Relaxed crystal structures

PaV44 (I4/mmm), relaxed in r2SCAN:
{"group": "I4/mmm", "cell": {"a": 8.997, "c": 14.955}, "sites": [["Pa", "2a", 0, 0, 0], ["V", "4e", 0, 0, 0.2082], ["V", "4e", 0, 0, 0.4027], ["V", "8i", 0.3397, 0, 0], ["V", "16n", 0, 0.3351, 0.202], ["V", "16n", 0, 0.334, 0.4005], ["V", "8h", 0.3336, 0.3336, 0], ["V", "16m", 0.3322, 0.3322, 0.1968], ["V", "16m", 0.1711, 0.1711, 0.1036]]}

ThV53 (Pm-3m), relaxed in PBEsol:
{"group": "Pm-3m", "cell": {"a": 8.924}, "sites": [["Th", "1a", 0, 0, 0], ["V", "8g", 0.1763, 0.1763, 0.1763], ["V", "6e", 0.3413, 0, 0], ["V", "12i", 0, 0.335, 0.335], ["V", "12j", 0.5, 0.166, 0.166], ["V", "8g", 0.3335, 0.3335, 0.3335], ["V", "6f", 0.1643, 0.5, 0.5], ["V", "1b", 0.5, 0.5, 0.5]]}

V46PbBi (P4/mmm), relaxed in PBEsol:
{"group": "P4/mmm", "cell": {"a": 8.468, "c": 8.948}, "sites": [["Bi", "1a", 0, 0, 0], ["Pb", "1c", 0.5, 0.5, 0], ["V", "2g", 0, 0, 0.337], ["V", "2h", 0.5, 0.5, 0.3365], ["V", "4j", 0.2513, 0.2513, 0], ["V", "8r", 0.2503, 0.2503, 0.3332], ["V", "2f", 0, 0.5, 0], ["V", "4i", 0, 0.5, 0.3414], ["V", "8s", 0.2632, 0, 0.1752], ["V", "4m", 0.2459, 0, 0.5], ["V", "8t", 0.2367, 0.5, 0.1771], ["V", "4o", 0.2543, 0.5, 0.5]]}
